Relaxed point defects in Sr2TaO3N (Immm)

Each is one defect in a periodic cell, named by the atoms that it adds and removes. Nearby atoms may have rearranged, and its site needn't be the most stable one. Unless it was free, the lattice is the bulk crystal's, which may come from another functional.

N in place of one Sr atom (N10O27Sr17Ta9, charge -2, atomic moments summing to 0.7 μB), loosely relaxed in r2SCAN:
63
Lattice="6.0065 6.0813 6.3313 -6.0065 6.0813 6.3313 6.0065 -6.0813 6.3313" pbc="T T T"
O 2.285 -2.149 4.242
O 2.257 2.173 4.244
Sr 4.096 -3.935 4.427
Sr 4.091 3.932 4.429
Sr 4.094 -0.01 4.512
Sr -4.009 4.064 4.474
Sr -0.043 4.12 4.49
Ta 1.997 2.003 6.195
O 0.085 2.269 6.221
O 4.072 -1.971 6.334
N 2.136 0 6.291
O 4.073 1.968 6.318
Ta -1.967 2.057 6.282
N 2.223 4.082 6.323
Ta 6.038 -2.05 6.419
Ta 6.04 2.039 6.413
N -1.97 4.057 6.449
O -3.986 6.077 6.381
Ta -1.997 6.077 6.418
O 0.045 6.081 6.485
Sr 0.147 -0.005 8.128
Sr 3.947 -0.004 8.143
Sr 0.136 4.002 8.125
Sr 4.015 4.08 8.211
Sr -4.105 4.197 8.191
O 5.879 6.082 8.175
O 1.993 2.038 8.297
O 2.178 6.089 8.283
O 5.873 -2.125 8.407
O 5.869 2.124 8.405
O -2.091 6.099 8.421
O 0.344 0.001 10.532
O 7.641 -0.003 10.582
O 0.08 4.116 10.599
O 0.088 8.046 10.599
O 4.096 -0.01 10.685
O 3.715 3.891 10.655
Sr 1.816 6.072 10.673
O 3.742 8.288 10.661
Sr 5.957 1.938 10.82
Sr 1.997 2.011 10.806
O 10.05 0 12.19
N 4.742 6.079 12.313
N 0.003 2.031 12.512
O 6.089 3.806 12.529
Ta 8.002 4.059 12.523
N 3.435 6.082 12.458
N 0.001 10.131 12.511
Ta 8.05 -0.007 12.558
N 8.23 2.003 12.645
Ta 4.037 4.02 12.605
N 0.147 6.08 12.679
N 4.033 2.022 12.754
O 1.999 3.889 12.955
O 1.999 8.274 12.951
Sr 1.906 1.879 14.522
Sr 10.021 1.992 14.542
Sr 6.131 2.077 14.456
Sr 2.065 6.078 14.52
O 7.986 4.044 14.626
O 4.221 4.314 14.611
O 4.213 7.83 14.616
Ta 5.975 6.076 18.876

N in place of one Ta atom (N10O27Sr18Ta8, charge +2), loosely relaxed in r2SCAN:
63
Lattice="6.0065 6.0813 6.3313 -6.0065 6.0813 6.3313 6.0065 -6.0813 6.3313" pbc="T T T"
N 0.617 -0.602 0.722
O 0.235 -0.169 1.934
O 1.938 -1.916 4.286
O -1.915 1.941 4.266
O 1.985 1.94 4.304
Sr 3.772 -0.028 4.405
Sr 0.055 3.881 4.381
Sr -4.121 4.195 4.424
Sr 0.063 -0.041 4.485
O 4.01 -2.127 6.215
O 4.052 2.182 6.235
Ta 2.061 2.03 6.315
N -2.223 4.046 6.301
N 1.819 4.048 6.301
Ta -1.939 6.008 6.259
Ta 2.048 6.017 6.277
N 1.957 0.013 6.356
O -0.02 2.025 6.38
O 3.92 6.117 6.511
O -4.41 6.274 6.55
N 6.016 -2.901 8.033
Sr 4.02 4.013 8.133
Sr 3.844 -0.011 8.202
O 6.023 2.068 8.201
Sr 0.042 4.003 8.191
O 2.141 -2.095 8.307
O 5.963 -1.419 8.34
O 2.204 2.115 8.334
O -1.92 6.091 8.295
O 1.719 6.083 8.336
O -0.027 0.038 10.343
O 3.648 -0.034 10.63
O 8.183 -0.007 10.599
O 4.159 4.173 10.566
Sr 1.864 1.77 10.746
Sr 2.183 6.054 10.748
O -0.005 8.543 10.663
Sr 10.177 1.699 10.797
Sr 5.998 2.029 10.752
O -0.03 3.458 10.764
N -0.086 6.091 12.28
O 5.915 -0.044 12.354
O 1.949 4.069 12.509
Ta 0.019 7.948 12.543
N 3.836 1.992 12.552
N 7.805 2.009 12.6
Ta 8.035 3.946 12.622
Ta 4.019 3.982 12.573
Ta 0.003 4.138 12.582
N 3.895 6.073 12.63
O 1.951 8.068 12.563
Ta 4.04 8.058 12.593
O 5.973 4.03 12.673
N 0.212 10.542 12.845
Sr 5.976 6.026 14.349
Sr 6.007 1.99 14.508
Sr 9.819 1.964 14.502
Sr 2.148 6.045 14.489
Sr 2.248 2.046 14.559
O 3.941 4.033 14.624
Sr 2.197 9.809 14.611
O 3.935 8.078 14.666
Sr 4.244 4.309 17.124

N in place of one Ta atom (N10O27Sr18Ta8, charge -2), loosely relaxed in r2SCAN:
63
Lattice="6.0065 6.0813 6.3313 -6.0065 6.0813 6.3313 6.0065 -6.0813 6.3313" pbc="T T T"
O 0.039 0.031 2.337
O 1.974 -1.924 4.313
O 2.069 2.129 4.3
Sr -3.933 4.047 4.396
Sr 3.9 4.094 4.415
Sr 3.972 -0.03 4.475
Sr 0.05 4.001 4.458
N 2.148 0.053 6.303
O 0.004 1.942 6.287
N -1.706 4.067 6.333
N 1.917 4.066 6.35
O -3.868 5.949 6.341
Ta -1.989 5.97 6.301
O 4.022 -1.946 6.365
Ta 5.988 1.945 6.375
Ta 1.972 1.977 6.354
O 4.038 2.222 6.397
Ta 1.959 5.99 6.39
N 6.038 0.139 6.49
O 3.857 6.041 6.475
Sr 4.269 -4.314 8.106
Sr 3.94 -0.101 8.155
Sr 0.005 3.994 8.245
Sr -4.054 4.186 8.24
Sr 4.043 4.162 8.22
O 6.047 -2.011 8.345
O 1.938 -1.947 8.322
O 6.007 2.443 8.333
O -1.941 6.164 8.347
O 1.928 2.069 8.377
O -2.071 2.156 8.374
O 1.761 6.127 8.389
O 3.952 -0.084 10.562
O 8.024 -0.049 10.591
O 3.993 4.258 10.622
O -0.047 4.37 10.646
O 3.836 8.198 10.629
O -0.012 8.273 10.7
Sr 1.778 1.584 10.837
Sr 6.063 2.049 10.803
Sr 2.003 6.082 10.809
Sr 10.137 1.66 10.867
Sr 6.002 6.011 10.948
O 6.017 0.212 12.52
N 4.005 2.043 12.526
N 0.034 2.137 12.549
N -0.035 10.39 12.548
N -0.041 11.527 12.468
N 8.116 2.051 12.597
Ta 3.915 3.936 12.601
Ta -0.016 3.957 12.62
O 6.006 4.028 12.639
O 1.99 4.176 12.6
Ta 8.032 3.942 12.654
N 3.987 6.164 12.696
Ta 3.944 8.095 12.694
O 1.956 8.388 12.691
Sr 1.799 1.736 14.446
Sr 6.003 5.979 14.35
Sr 5.942 2.011 14.493
Sr 2.066 5.944 14.513
O 3.96 4.049 14.626
O 5.882 6.008 16.617

N in place of one Ta atom (N10O27Sr18Ta8, charge -4, atomic moments summing to 1.3 μB), loosely relaxed in r2SCAN:
63
Lattice="6.0065 6.0813 6.3313 -6.0065 6.0813 6.3313 6.0065 -6.0813 6.3313" pbc="T T T"
O 0.744 0.465 2.643
O 2.516 2.237 4.323
Sr 3.935 -0.053 4.445
Sr 0.029 4.184 4.427
Sr 4.024 -4.039 4.455
Sr 4.185 4.284 4.465
O 0.007 2.006 6.015
N 1.954 0.043 6.203
Ta 2.039 2.003 6.18
Ta -2.02 2.138 6.186
N -1.917 4.05 6.256
N 1.855 4.066 6.335
O 4.003 -1.931 6.351
Ta 6.001 1.972 6.373
Ta 2.029 6.034 6.356
N 5.826 4.09 6.511
O -0.014 6.118 6.476
O 3.994 2.013 6.581
N 5.474 4.931 7.356
Sr -0.006 0.1 7.999
Sr 4.629 7.289 8.048
Sr 3.989 -0.059 8.137
Sr -0.112 4.024 8.114
Sr -4.153 4.463 8.214
O 6.209 -1.883 8.296
O -1.832 2.034 8.272
O 1.837 2.008 8.345
O -1.989 6.076 8.349
O 2.077 -1.78 8.364
O 6.146 2.032 8.376
Sr 3.593 3.741 8.387
O 2.271 5.944 8.378
O 3.91 7.977 10.544
O 4.2 0.026 10.57
O 7.714 0.076 10.594
O 4.242 4.08 10.632
O -0.137 4.204 10.558
O 8.076 3.937 10.683
O -0.019 8.343 10.658
Sr 6.058 2.036 10.827
Sr 1.994 6.179 10.805
Sr 1.789 10.269 10.806
Sr 1.6 1.603 10.872
Sr 5.975 5.949 10.975
O 9.827 0.154 12.236
O 1.994 4.093 12.41
O 2.103 -0.116 12.536
Ta 3.979 0.088 12.589
N -0.043 2.146 12.574
Ta 0.005 3.982 12.612
Ta 3.958 4.127 12.612
N -0.022 6.181 12.594
O 1.988 8.212 12.597
N 3.987 2.045 12.654
N 3.903 6.087 12.682
N 7.858 2.052 12.813
Ta 8.057 3.966 12.763
O 5.989 4.076 12.775
Sr 2.095 2.111 14.512
Sr 5.858 2.077 14.477
Sr 1.976 6.137 14.492
O 3.892 4.05 14.655
O 6.079 5.874 16.582

N in place of one Ta atom (N10O27Sr18Ta8, charge -6), loosely relaxed in r2SCAN:
63
Lattice="6.0065 6.0813 6.3313 -6.0065 6.0813 6.3313 6.0065 -6.0813 6.3313" pbc="T T T"
Sr 1.622 1.647 1.774
Sr 3.622 3.653 4.317
O 1.968 -1.8 4.375
O 1.789 1.928 4.383
O -1.709 2.05 4.357
Sr 4.021 -0.044 4.53
Sr -0.047 4.029 4.546
Sr 0.027 0.052 4.663
O 3.939 1.864 6.166
Ta 5.979 -1.997 6.325
N 1.875 4.058 6.318
Ta 2.037 6.033 6.318
N 5.999 -3.877 6.428
O 3.98 -1.893 6.377
N 6.044 0.079 6.444
Ta -2.068 2.126 6.382
N -1.847 4.06 6.399
O -3.926 5.978 6.405
Ta 1.999 1.984 6.544
N 1.868 0.011 6.589
O -0.008 2.017 6.725
O 3.843 6.216 6.75
Sr 4.069 -4.033 8.172
Sr 4.016 0.028 8.181
Sr -4.133 4.194 8.205
Sr 0.001 4.178 8.194
Sr 4.268 4.286 8.152
O 6.048 2.292 8.344
O 6.004 -1.93 8.441
O 2.571 2.323 8.361
O -1.964 6.032 8.419
O 1.736 6.113 8.429
O 6.156 5.86 8.72
O 0.812 0.678 9.883
O -0.093 7.858 10.521
O 8.117 -0.085 10.636
O 4.079 0.039 10.639
O 4.116 3.954 10.636
O -0.007 4.244 10.629
Sr 1.758 -1.523 10.753
Sr 2.134 2.193 10.802
Sr 5.952 2.082 10.855
Sr 1.828 6.188 10.85
N -0.323 10.045 12.107
O 1.992 4.14 12.538
O 1.997 8.234 12.51
O 5.999 0.05 12.646
N 7.879 2.052 12.584
Ta 3.929 4.121 12.65
N 3.978 6.093 12.575
Ta -0.059 8.231 12.593
Ta 3.956 0.06 12.692
N 4.034 2.034 12.734
O 5.975 4.038 12.75
Ta 8.032 3.984 12.667
Sr 5.817 5.938 14.411
Sr 6.04 1.967 14.47
Sr 1.964 6.132 14.512
O 3.825 4.16 14.649
O 8.135 3.887 14.719
O 3.768 7.964 14.699
Sr 4.722 7.251 17.312
N 5.493 4.963 17.616

N in place of one Ta atom (N10O27Sr18Ta8, charge +1, atomic moments summing to 0.7 μB), loosely relaxed in r2SCAN:
63
Lattice="6.0065 6.0813 6.3313 -6.0065 6.0813 6.3313 6.0065 -6.0813 6.3313" pbc="T T T"
O 1.988 -1.964 4.294
O 1.98 1.911 4.294
Sr 3.815 -0.003 4.417
Sr 0.045 3.871 4.387
Sr -4.153 4.246 4.434
Sr 0.064 -0.054 4.459
O 4.018 -2.118 6.239
N -2.185 4.033 6.238
Ta 2.064 2.049 6.307
O 4.044 2.161 6.251
N 1.828 4.055 6.271
N 1.964 0.007 6.351
O -0.011 2.019 6.369
O -4.367 6.14 6.531
O 3.902 6.158 6.528
N 6.488 5.434 6.958
N 6.027 -2.89 8.041
Sr 4.038 4.054 8.128
Sr 3.888 0.053 8.191
Sr 0.045 3.997 8.183
O 2.141 -2.092 8.321
O 6.002 1.961 8.252
O 2.161 2.12 8.332
O 6.284 5.706 8.32
O -1.887 6.044 8.289
O 1.698 6.061 8.341
O 5.963 -1.41 8.366
O -0.05 0.088 10.325
O 3.637 -0.005 10.61
O 8.212 0.031 10.604
O 4.158 4.158 10.578
O 4.123 7.963 10.59
O -0.013 8.506 10.637
Sr 1.835 1.781 10.774
Sr 10.154 1.765 10.783
Sr 6.007 2.059 10.759
O -0.04 3.528 10.757
Sr 2.166 6.069 10.765
O 5.911 -0.036 12.321
N -0.067 6.13 12.321
O 1.949 4.071 12.508
Ta 4.055 -0.08 12.571
Ta 8.045 -0.033 12.609
N 3.824 1.985 12.561
N 7.793 2.018 12.628
Ta 4.015 3.985 12.599
Ta 8.041 3.979 12.635
Ta 0.007 4.187 12.591
O 1.982 8.044 12.56
Ta 0.043 8.055 12.574
Ta 4.043 8.056 12.596
O 5.975 4.039 12.676
N 3.891 6.06 12.66
N 0.212 10.332 12.826
Sr 5.988 6.047 14.339
Sr 2.211 1.966 14.533
Sr 5.986 1.994 14.506
Sr 9.82 1.986 14.507
Sr 2.111 6.088 14.498
O 3.944 4.003 14.637
Sr 2.187 9.942 14.558
O 3.948 8.122 14.651
Sr 4.273 4.35 17.152

N in place of one Ta atom (N10O27Sr18Ta8, charge -3, atomic moments summing to 0.7 μB), loosely relaxed in r2SCAN:
63
Lattice="6.0065 6.0813 6.3313 -6.0065 6.0813 6.3313 6.0065 -6.0813 6.3313" pbc="T T T"
O 0.66 0.171 2.55
O 2.361 2.194 4.297
Sr 4.093 -4.087 4.443
Sr 0.053 4.172 4.422
Sr 3.908 -0.12 4.454
O 0.007 1.999 6.118
N 1.975 0.041 6.23
Ta 2.037 1.995 6.205
Ta -2.018 2.128 6.188
O -3.885 5.961 6.212
Ta 6.003 1.945 6.327
N -1.895 4.049 6.259
N 1.874 4.065 6.326
O 4.01 -1.959 6.413
Ta 2.016 6.028 6.364
O 4.019 2.055 6.504
O -0.01 6.107 6.487
N 5.864 4.23 6.582
N 5.491 5.229 7.107
Sr -0.004 0.088 8.005
Sr 3.975 -0.056 8.147
Sr -0.084 4.014 8.123
Sr 4.52 7.402 8.08
Sr -3.991 4.301 8.214
O 6.166 -1.791 8.298
O -1.939 2.073 8.275
O 6.157 2.1 8.325
Sr 3.716 3.776 8.327
O 2.061 -1.755 8.387
O 1.92 2.04 8.352
O 2.291 5.923 8.387
O -1.99 6.07 8.366
O 3.992 7.96 10.544
O 4.215 0.041 10.569
O 7.727 0.09 10.604
O -0.196 4.082 10.583
O 4.219 4.096 10.628
O 8.11 3.908 10.721
O -0.09 8.497 10.685
Sr 10.099 -1.819 10.76
Sr 6.071 2.042 10.83
Sr 2.076 6.123 10.802
Sr 1.757 10.32 10.795
Sr 1.628 1.653 10.871
Sr 5.985 5.96 10.993
O 9.821 0.154 12.255
O 1.988 4.104 12.387
N 0.012 6.201 12.505
O 1.971 8.277 12.533
Ta 3.996 0.066 12.56
Ta 0.002 3.956 12.639
Ta 3.946 4.099 12.624
N 3.99 2.041 12.665
N 0.034 2.13 12.687
N 3.901 6.091 12.703
Ta 8.057 3.943 12.784
O 5.985 4.077 12.777
N 7.847 2.041 12.881
Sr 2.041 1.93 14.487
Sr 5.824 2.059 14.498
Sr 2.001 6.125 14.503
O 3.835 4.029 14.657
O 6.008 5.955 16.604

N in place of one Ta atom (N10O27Sr18Ta8, charge -5, atomic moments summing to 0.6 μB), loosely relaxed in r2SCAN:
63
Lattice="6.0065 6.0813 6.3313 -6.0065 6.0813 6.3313 6.0065 -6.0813 6.3313" pbc="T T T"
Sr 1.616 1.642 1.779
O 2.001 -1.805 4.341
Sr 3.625 3.682 4.334
O -1.764 2.045 4.358
O 1.801 1.971 4.351
Sr 3.999 -0.063 4.523
Sr -0.058 4.018 4.54
Sr 0.019 0.07 4.644
O 3.941 1.869 6.132
Ta 5.978 -2.036 6.338
Ta 5.955 2.066 6.279
N 1.888 4.054 6.322
Ta 2.036 6.028 6.307
N 5.987 -3.894 6.389
O 3.981 -1.907 6.37
Ta -2.066 2.125 6.399
N -1.875 4.059 6.387
O -3.922 5.998 6.396
N 1.889 0.011 6.53
N 6.034 0.104 6.453
Ta 2.007 1.98 6.522
O -0.005 2.022 6.69
O 3.845 6.22 6.711
Sr 4.041 -4.054 8.176
Sr 3.965 -0.009 8.187
Sr 0 4.168 8.203
Sr 4.213 4.297 8.171
O 6.014 2.351 8.309
O 5.984 -1.923 8.424
O 2.543 2.283 8.353
O -1.927 6.049 8.415
O 1.759 6.127 8.42
O 6.117 5.882 8.704
O 0.75 0.617 9.917
O 8.165 -0.11 10.622
O 4.062 0.04 10.636
O 4.032 3.982 10.642
O 0.034 4.267 10.649
O -0.03 7.989 10.563
Sr 1.799 -1.566 10.771
Sr 2.116 2.141 10.813
Sr 5.918 2.084 10.841
Sr 1.876 6.166 10.853
N -0.297 10.097 12.278
O 6.003 0.04 12.609
N 7.884 2.047 12.551
Ta 8.033 3.974 12.624
O 1.991 4.119 12.631
N 3.976 6.087 12.589
O 2 8.199 12.567
Ta 3.961 0.069 12.703
N 4.038 2.04 12.733
O 5.981 4.04 12.668
Ta 3.935 4.116 12.658
Sr 5.875 5.943 14.36
Sr 6.05 1.985 14.471
Sr 2.002 6.112 14.502
Sr 1.85 10.285 14.519
O 8.082 3.899 14.695
O 3.962 4.159 14.677
O 3.798 7.983 14.722
Sr 4.65 7.295 17.264
N 5.525 4.96 17.783

Sr in place of one O atom (N9O26Sr19Ta9, charge +2), loosely relaxed in r2SCAN:
63
Lattice="6.0065 6.0813 6.3313 -6.0065 6.0813 6.3313 6.0065 -6.0813 6.3313" pbc="T T T"
O -1.895 2.235 4.177
O 2.112 -1.988 4.302
O 2.11 1.996 4.301
Sr 4.039 -4.052 4.416
Sr 4.038 4.036 4.418
Sr 3.995 -0.012 4.477
Sr 0.032 4.043 4.482
Sr -3.929 4.067 4.479
Sr 0.445 -0.002 4.577
Ta -1.946 1.999 6.237
Ta 2.064 -2.044 6.337
O 4.012 -2.011 6.323
O 0.009 1.977 6.271
Ta 2.063 2.039 6.336
O 4.011 2.016 6.317
N -2.08 4.037 6.316
N 1.909 4.055 6.349
Ta -5.97 6.049 6.338
Ta -1.931 6.075 6.333
N 5.901 -4.049 6.367
N 1.969 0.001 6.392
N 5.874 0.016 6.364
N 5.896 4.078 6.394
O -4.039 6.08 6.416
Ta 2.103 6.079 6.366
O 4.007 6.085 6.783
Sr 4.084 -3.688 8.064
Sr 4.077 3.678 8.07
Sr 0.02 4.06 8.144
Sr 0.027 0.001 8.182
Sr 4.025 -0.014 8.175
O 6.094 -1.983 8.344
O -1.848 6.092 8.334
O 2.068 -2.017 8.357
O 2.064 2.016 8.356
O 6.102 2.024 8.352
O 1.788 6.085 8.436
Sr 3.977 6.087 9.573
O 4.122 3.858 10.506
O 3.903 0.004 10.626
O -0.048 4.093 10.622
O -0.016 8.146 10.632
O 8.352 -0.001 10.701
Sr 2.086 1.979 10.811
Sr 6.034 2.035 10.816
Sr 1.492 6.077 10.871
N 3.86 6.082 12.208
O 6.016 -0.002 12.497
N 3.926 2.047 12.645
Ta 0.06 4.009 12.646
O 1.998 4.06 12.564
Ta 4.062 4.071 12.566
O 6.017 4.1 12.604
O 1.999 8.105 12.578
N 7.916 2.026 12.677
Ta 0.057 8.085 12.659
Sr 6.029 2.019 14.478
Sr 2.06 2.069 14.474
Sr 2.081 6.07 14.498
Sr 2.056 10.072 14.477
O 4.031 4.258 14.569
O 4.034 7.909 14.57
O 5.89 6.117 17.02

Sr in place of one O atom (N9O26Sr19Ta9, charge +4), loosely relaxed in r2SCAN:
63
Lattice="6.0065 6.0813 6.3313 -6.0065 6.0813 6.3313 6.0065 -6.0813 6.3313" pbc="T T T"
Ta 0.019 -0.004 0.103
Sr -0.01 2.031 2.92
O 2.089 -1.986 4.334
O -1.899 1.981 4.331
O 1.897 2.02 4.327
Sr 4.062 -4.055 4.531
Sr 4.012 -0.091 4.524
Sr -4.055 4.121 4.5
Sr 4.012 4.148 4.525
Ta 1.996 -2.01 6.34
N 5.867 0.007 6.337
N 1.749 0.052 6.349
N -1.748 3.984 6.343
N 1.755 3.999 6.347
N 5.86 4.05 6.341
Ta 1.998 6.071 6.338
O 3.96 -1.975 6.433
Ta 6.024 -2.024 6.433
Ta 2.106 2.029 6.367
O 3.976 2.024 6.37
O -3.994 6.034 6.423
O 3.961 6.035 6.438
N 5.812 -4.053 6.706
Sr 4.015 -0.03 8.207
Sr 4.011 4.085 8.21
O -1.777 2.003 8.329
O 1.789 2.025 8.325
Sr 0 4.101 8.279
O 6.144 2.023 8.361
O -1.971 6.098 8.375
O 1.955 6.099 8.379
O 6.093 -1.791 8.457
O 6.101 5.851 8.458
O 3.908 -0.064 10.657
O 8.101 -0.044 10.665
O 3.908 4.078 10.665
O 0.173 8.112 10.675
O 0.042 0.135 10.774
Sr 1.98 2.036 10.808
Sr 6.015 2.038 10.844
O 0.049 3.919 10.772
Sr 1.948 6.03 10.829
Sr 6.011 -1.66 10.892
Sr 6.01 5.719 10.894
O 5.999 0.074 12.619
N 4.064 2.013 12.62
N 7.92 2.026 12.627
O 5.997 3.971 12.617
Ta 4.014 0.013 12.659
Ta 4.012 4.102 12.672
N 4.255 6.118 12.689
Ta 0.02 8.111 12.671
O 2.032 8.116 12.713
Ta 3.909 8.123 12.706
O 2.015 4.094 12.766
Sr 2.565 2.03 14.53
Sr 6.012 2.036 14.509
Sr 9.463 2.027 14.488
Sr 6.015 6.044 14.619
Sr 1.971 6.093 14.573
Sr 1.983 10.143 14.57
O 4.058 3.993 14.713
O 7.96 4.031 14.711

Sr in place of one O atom (N9O26Sr19Ta9, charge +3, atomic moments summing to 0.3 μB), loosely relaxed in r2SCAN:
63
Lattice="6.0065 6.0813 6.3313 -6.0065 6.0813 6.3313 6.0065 -6.0813 6.3313" pbc="T T T"
O -1.868 2.218 4.169
O 2.092 -1.971 4.286
O 2.089 1.979 4.286
Sr 4.022 -4.005 4.402
Sr 4.027 3.994 4.403
Sr 3.997 -0.009 4.47
Sr 0.026 4.038 4.483
Sr -3.92 4.058 4.471
Sr 0.447 0.001 4.588
Ta -1.948 1.999 6.237
Ta 2.056 -2.04 6.327
O 4.009 -2.004 6.306
O 0.007 1.974 6.276
Ta 2.058 2.037 6.33
O 4.01 2.007 6.302
N -2.077 4.038 6.302
N 1.921 4.055 6.336
Ta -1.918 6.074 6.329
N 5.901 -4.073 6.44
N 1.96 0.001 6.385
N 5.895 0.01 6.377
N 5.899 4.091 6.437
Ta 2.125 6.079 6.365
O -4.063 6.088 6.466
O 4.033 6.088 6.894
Sr 4.034 -3.654 8.072
Sr 4.044 3.653 8.071
Sr 0.028 4.061 8.143
Sr 0.026 -0.002 8.166
Sr 4.02 -0.01 8.179
O 2.066 -2.014 8.346
O 2.065 2.016 8.347
O -1.854 6.094 8.326
O 6.09 -1.983 8.35
O 6.1 2.017 8.354
O 1.793 6.085 8.439
Sr 3.955 6.083 9.577
O 4.142 3.872 10.499
O 3.864 0.007 10.634
O -0.048 4.051 10.64
O -0.023 8.149 10.64
O 8.437 0.001 10.729
Sr 2.099 2 10.802
Sr 6.029 2.038 10.816
Sr 1.489 6.073 10.882
N 3.847 6.083 12.21
O 6.029 -0.002 12.492
Ta 0.024 -0.015 12.577
N 3.933 2.049 12.63
O 1.992 4.049 12.56
Ta 4.06 4.072 12.566
O 6.014 4.109 12.608
O 1.995 8.114 12.567
N 7.926 2.028 12.664
Ta 0.052 4.023 12.659
Ta 0.051 8.092 12.663
Sr 6.035 2.014 14.474
Sr 2.099 2.099 14.454
Sr 2.084 6.074 14.509
Sr 2.082 10.049 14.451
O 4.014 4.238 14.566
O 4.022 7.925 14.567
O 5.907 6.093 17.001

Sr in place of one N atom (N8O27Sr19Ta9, charge +3), loosely relaxed in r2SCAN:
63
Lattice="6.0065 6.0813 6.3313 -6.0065 6.0813 6.3313 6.0065 -6.0813 6.3313" pbc="T T T"
O 2.088 -1.817 4.286
O 2.025 1.845 4.301
Sr 0.069 0.001 4.388
Sr 4.035 0.013 4.445
Sr -3.961 4.053 4.441
Sr -0.012 4.088 4.429
Sr 4.103 -3.619 4.516
Sr 4.062 3.617 4.525
N 5.875 4.062 6.238
N 5.884 -4.042 6.252
Ta 2.089 -2.096 6.272
O 4.018 -1.917 6.258
O 0.069 1.925 6.347
O 4.025 1.917 6.252
Ta 2.038 2.109 6.3
N -2.046 4.023 6.288
N 2.113 4.022 6.274
O 0.072 6.042 6.343
Ta -1.94 2.012 6.356
Sr 0.53 -0.026 8.01
Sr 4.059 0.006 8.117
Sr 7.578 0.015 8.053
Sr -3.951 4.083 8.114
Sr -0.023 4.107 8.138
Sr 4.109 -4.078 8.184
Sr 4.102 4.083 8.173
O 2.302 6.107 8.182
O 5.878 6.085 8.212
O 6.005 -2.027 8.311
O 2.147 -1.938 8.271
O 2.135 1.868 8.282
O 6.034 2.051 8.305
O -1.884 6.073 8.312
O -1.879 2.223 8.432
O 7.809 -0.052 10.493
O 0.287 0.013 10.475
O 4.155 -0.009 10.606
O 0.129 4.065 10.586
O 0.117 8.11 10.58
O 4.058 4.226 10.698
Sr 2.098 6.084 10.747
O 4.089 7.921 10.698
Sr 2.052 2.033 10.771
Sr 5.995 2.004 10.763
O 10.028 0.032 12.063
Ta 0.047 -0.005 12.52
Ta 8.105 0.013 12.524
N 8.005 2.045 12.531
Ta 4.081 0.022 12.609
N 3.977 2.034 12.622
Ta 0.106 4.046 12.617
O 6.068 4.15 12.642
N -0.053 6.081 12.575
Ta 0.072 8.105 12.601
O 2.017 0 12.651
O 2.04 4.026 12.704
Ta 4.098 4.107 12.694
O 2.028 8.125 12.667
N 3.862 6.08 13.059
Sr 2.064 1.992 14.449
Sr 6.025 1.995 14.461
O 4.178 3.853 14.758
Sr 4.059 6.076 15.729

Sr in place of one N atom (N8O27Sr19Ta9, charge +5), relaxed in r2SCAN:
63
Lattice="6.0065 6.0813 6.3313 -6.0065 6.0813 6.3313 6.0065 -6.0813 6.3313" pbc="T T T"
O 2.039 -1.665 4.391
Sr 4.118 -0.001 4.401
O 2.038 1.664 4.39
Sr -3.937 4.043 4.41
Sr -0.048 4.104 4.435
Sr 4.132 -3.588 4.499
Sr 4.131 3.588 4.499
N 5.876 -4.046 6.236
O 4.01 -1.857 6.239
O 4.01 1.858 6.239
N 2.086 4.029 6.239
N 5.875 4.05 6.234
Ta 2.046 2.193 6.289
N -1.827 4.039 6.303
O 0.105 1.912 6.369
O 0.105 6.081 6.351
Sr 0.47 0.001 8.048
Sr 7.617 -0.002 8.048
Sr -0.033 4.141 8.118
Sr 4.139 -4.104 8.179
O 2.185 -1.721 8.206
Sr 4.144 -0.001 8.164
O 2.183 1.725 8.206
Sr -3.959 4.094 8.166
Sr 4.139 4.101 8.179
O 2.3 6.08 8.167
O 5.878 6.084 8.201
O 6.038 -2.026 8.298
O 6.041 2.034 8.297
O -1.96 6.083 8.308
O -2.085 2.217 8.432
O 0.263 0.005 10.46
O 7.793 0.002 10.511
O 4.095 0.001 10.611
O 0.118 4.069 10.57
O 0.119 8.102 10.569
Sr 2.069 2.034 10.742
O 4.032 4.217 10.697
Sr 2.065 6.079 10.703
Sr 5.933 6.081 10.721
O 4.033 7.947 10.696
Sr 5.959 1.977 10.766
O 10.021 0.001 12.083
Ta 0.033 -0.006 12.511
Ta 8.09 0 12.521
O 2.028 0 12.631
Ta 4.025 -0.002 12.609
N 4.179 2.044 12.633
N 8.093 2.053 12.574
Ta 8.053 3.889 12.621
Ta 0.085 4.051 12.613
N -0.018 6.084 12.565
Ta 0.085 8.1 12.611
O 2.047 4.036 12.651
Ta 4.025 4.079 12.7
O 6.112 4.17 12.701
O 2.047 8.128 12.65
Ta 4.024 8.081 12.7
N 4.148 6.082 13.044
Sr 5.973 1.939 14.449
Sr 2.049 1.982 14.498
O 3.919 3.865 14.764
Sr 4.013 6.082 15.781
